Relaxed surfaces of Bi4MgO9 (P2/c)

Miller indices refer to the conventional cell with roughly a = 8.2 Å, b = 5.7 Å, c = 11.4 Å, beta = 128.8°. A slab's termination, or an adsorbate's site, needn't be the most stable one. Unless it was free, the lattice is the bulk crystal's, which may come from another functional.

A (11-1) slab (24 Bi, 6 Mg and 54 O atoms), relaxed in r2SCAN:
84
Lattice="8.5862 0 0 -1.0209 9.959 0 0 0 28.6043" pbc="T T F"
O 5.386 5.681 7.73
O 4.081 8.8 7.942
O 6.562 9.625 7.991
Mg 5.69 7.614 8.121
Bi 0.475 5.912 8.434
Bi 5.766 0.984 8.459
O -0.228 3.811 8.453
O 1.208 8.374 8.519
O 2.66 6.173 8.868
O 4.144 2.927 8.959
O 7.424 7.365 9.141
O 1.814 1.176 9.245
Bi -0.378 9.517 9.16
Bi 4.413 4.978 9.316
Bi 3.023 8.215 9.629
O 4.846 7.152 10.052
O 4.718 0.215 10.181
O 7.022 1.669 10.213
Bi 7.943 3.544 10.4
O 0.375 5.454 10.549
O 6.137 4.655 10.574
Bi 3.142 2.168 10.75
O 3.353 4.491 11.068
O 7.441 9.251 11.052
Bi 6.707 7.143 11.246
O 2.002 7.789 11.341
O 0.993 2.68 11.406
Mg 6.79 0.632 11.957
Mg 1.931 5.797 11.98
O 5.359 8.683 12.419
O 7.549 3.694 12.57
O 5.25 1.997 12.714
Bi 0.699 9.145 12.959
Bi 5.548 4.2 13.148
O 0.076 7.002 13.11
O 8.246 0.923 13.449
O 2.406 1.713 13.493
Bi 0.636 2.845 13.53
O 3.656 6.344 13.502
O 2.757 9.445 13.614
O 1.73 4.571 13.665
Bi 4.353 8.208 14.108
Bi 4.233 1.439 14.496
O 6.856 5.075 14.939
O 5.829 0.201 14.991
O 4.93 3.303 15.102
Bi -0.636 6.802 15.074
O 6.18 7.934 15.111
O 0.341 8.724 15.155
O -0.076 2.644 15.495
Bi 3.038 5.447 15.457
Bi 7.888 0.502 15.646
O 3.337 7.649 15.89
O 1.037 5.952 16.034
O 3.227 0.964 16.186
Mg 6.655 3.849 16.624
Mg 1.796 9.015 16.648
O 7.593 6.966 17.199
O 6.584 1.858 17.263
Bi 1.879 2.504 17.358
O 5.233 5.156 17.537
O 1.145 0.396 17.553
Bi 5.445 7.478 17.855
O 2.449 4.992 18.03
O -0.375 4.193 18.056
Bi 0.643 6.103 18.204
O 1.564 7.978 18.391
O 3.868 9.432 18.423
O 3.74 2.495 18.552
Bi 5.564 1.432 18.975
Bi 4.174 4.669 19.288
Bi 0.378 0.129 19.444
O 6.772 8.471 19.359
O 1.162 2.282 19.463
O 4.443 6.72 19.645
O 5.926 3.474 19.736
O 7.379 1.273 20.085
Bi 2.82 8.663 20.146
Bi 8.111 3.735 20.171
O 0.228 5.835 20.152
Mg 2.896 2.033 20.484
O 2.024 0.022 20.614
O 4.505 0.847 20.662
O 3.2 3.966 20.875

A (11-2) slab (24 Bi, 6 Mg and 54 O atoms), relaxed in r2SCAN with the first 36 atoms held:
84
Lattice="10.0112 0 0 -2.3232 10.0175 0 0 0 26.0617" pbc="T T F"
Bi 5.511 5.301 10.653
O 5.964 7.361 10.8
Bi 3.448 8.381 10.805
O 4.093 3.77 10.891
O 3.595 6.248 11.2
Bi 4.24 1.637 11.287
O 1.724 2.656 11.291
Bi 2.177 4.717 11.438
O 0.357 5.737 11.521
O 8.859 2.436 11.71
O 6.288 0.91 11.814
Mg 0.021 8.081 11.964
O 7.047 9.461 11.995
Bi 0.434 1.239 12.184
Bi 8.132 4.51 12.645
O 1.951 8.014 12.629
O 2.185 0.124 12.652
O 5.968 5.179 12.728
O -1.479 7.293 13.333
O 4.628 2.331 13.409
O 2.538 4.459 13.432
Bi 6.368 7.962 13.416
Bi 6.379 1.216 13.877
O 7.453 3.011 14.067
Mg 4.469 4.392 14.098
O 0.525 1.545 14.248
O 7.965 0.019 14.352
O 4.132 6.735 14.541
Bi 2.312 7.756 14.624
Bi 2.572 0.818 14.775
O 2.765 9.816 14.771
O 0.894 6.225 14.861
O 0.396 8.703 15.171
Bi 1.041 4.092 15.257
O 8.537 5.111 15.262
Bi -1.022 7.172 15.408
O 5.107 0.322 7.379
O 7.713 1.657 7.452
Bi 5.047 9.466 7.512
O -0.388 9.753 7.486
Bi 5.051 2.534 7.862
O 6.998 8.489 7.923
O 1.035 6.944 8.02
Bi 1.387 8.985 8.177
Bi 1.242 1.592 8.253
O 8.532 2.204 8.498
Mg 3.038 6.042 8.54
O 3.426 7.983 8.576
O 4.857 5.217 8.693
O 3.225 1.93 8.769
O 1.723 4.837 9.381
Bi -0.337 5.761 9.383
O 5.36 9.811 9.601
O 5.793 2.17 9.687
Bi 7.234 8.755 9.902
O 0.668 0.545 10.016
O 1.425 9.02 10.23
Mg 7.603 1.739 10.269
O -1.07 7.644 10.301
O 7.463 4.577 10.533
O 7.037 7.895 15.528
Mg 9.221 0.716 15.793
O 3.065 3.452 15.831
O 5.559 4.828 15.76
O 6.145 1.91 16.046
Bi 7.267 3.718 16.16
O 1.019 0.285 16.375
O 9.141 2.662 16.46
Bi 4.826 6.711 16.678
O 2.766 7.635 16.68
O 3.588 0.525 17.293
O -0.367 7.256 17.368
O 1.063 4.489 17.486
Mg 1.451 6.43 17.522
O 8.291 0.251 17.564
Bi 5.57 0.863 17.809
Bi 3.102 3.488 17.885
O 3.455 5.529 18.041
O 7.502 3.984 18.138
Bi -0.562 9.938 18.2
Bi -0.558 3.007 18.55
O 9.111 0.798 18.609
O 4.878 2.72 18.576
O 1.705 2.133 18.683
